Relaxed structures: Cmcm Nb2B3(010) on I41/amd HfSiO4(100)

4 cells of Nb2B3(010) on 1 of HfSiO4(100), with [001] along [001]; the film is strained by −0.7% and −4.5% in the plane and +1.5% along its normal. The learned potential PET-MAD placed the film on the substrate, for up to three pairs of terminations. DFT then relaxed up to 6 Å on each side of the interface, with the rest of the substrate held and the rest of the film rigid, and the same atoms of each slab alone.

The strained slab of Cmcm Nb2B3(010) alone (48 B and 32 Nb atoms), relaxed in r2SCAN+rVV10:
80
Lattice="5.9625 0 0 0 6.557 0 0 0 30.72" pbc="T T F"
Nb 2.665 1.642 6.471
Nb 5.646 1.642 6.471
Nb 2.665 4.921 6.471
Nb 5.646 4.921 6.471
B 1.174 0.003 7.184
B 4.155 0.003 7.184
B 1.174 3.281 7.184
B 4.155 3.281 7.184
B 2.665 0.003 8.1
B 5.646 0.003 8.1
B 2.665 3.281 8.1
B 5.646 3.281 8.1
Nb 1.174 1.642 9.057
Nb 4.155 1.642 9.057
Nb 1.174 4.921 9.057
Nb 4.155 4.921 9.057
B 2.665 0.003 9.973
B 5.646 0.003 9.973
B 2.665 3.281 9.973
B 5.646 3.281 9.973
B 1.174 0.003 10.867
B 4.155 0.003 10.867
B 1.174 3.281 10.867
B 4.155 3.281 10.867
Nb 2.665 1.642 11.779
Nb 5.646 1.642 11.779
Nb 2.665 4.921 11.779
Nb 5.646 4.921 11.779
B 1.174 0.003 12.71
B 4.155 0.003 12.71
B 1.174 3.281 12.71
B 4.155 3.281 12.71
B 2.665 0.003 13.667
B 5.646 0.003 13.667
B 2.665 3.281 13.667
B 5.646 3.281 13.667
Nb 1.174 1.642 14.415
Nb 4.155 1.642 14.415
Nb 1.174 4.921 14.415
Nb 4.155 4.921 14.415
Nb 2.665 0.003 16.304
Nb 5.646 0.003 16.304
Nb 2.665 3.281 16.304
Nb 5.646 3.281 16.304
B 1.174 1.642 17.052
B 4.155 1.642 17.052
B 1.174 4.921 17.052
B 4.155 4.921 17.052
B 2.665 1.642 18.009
B 5.646 1.642 18.009
B 2.665 4.921 18.009
B 5.646 4.921 18.009
Nb 1.174 0.003 18.941
Nb 4.155 0.003 18.941
Nb 1.174 3.282 18.941
Nb 4.155 3.282 18.941
B 2.664 1.641 19.823
B 5.646 1.641 19.823
B 2.664 4.92 19.823
B 5.646 4.92 19.823
B 1.173 1.64 20.729
B 4.154 1.64 20.729
B 1.173 4.919 20.729
B 4.154 4.919 20.729
Nb 2.665 0.002 21.619
Nb 5.646 0.002 21.619
Nb 2.665 3.281 21.619
Nb 5.646 3.281 21.619
B 1.175 1.64 22.556
B 4.156 1.64 22.556
B 1.175 4.919 22.556
B 4.156 4.919 22.556
B 2.666 1.639 23.504
B 5.647 1.639 23.504
B 2.666 4.917 23.504
B 5.647 4.917 23.504
Nb 1.174 0.003 24.212
Nb 4.155 0.003 24.212
Nb 1.174 3.281 24.212
Nb 4.155 3.281 24.212
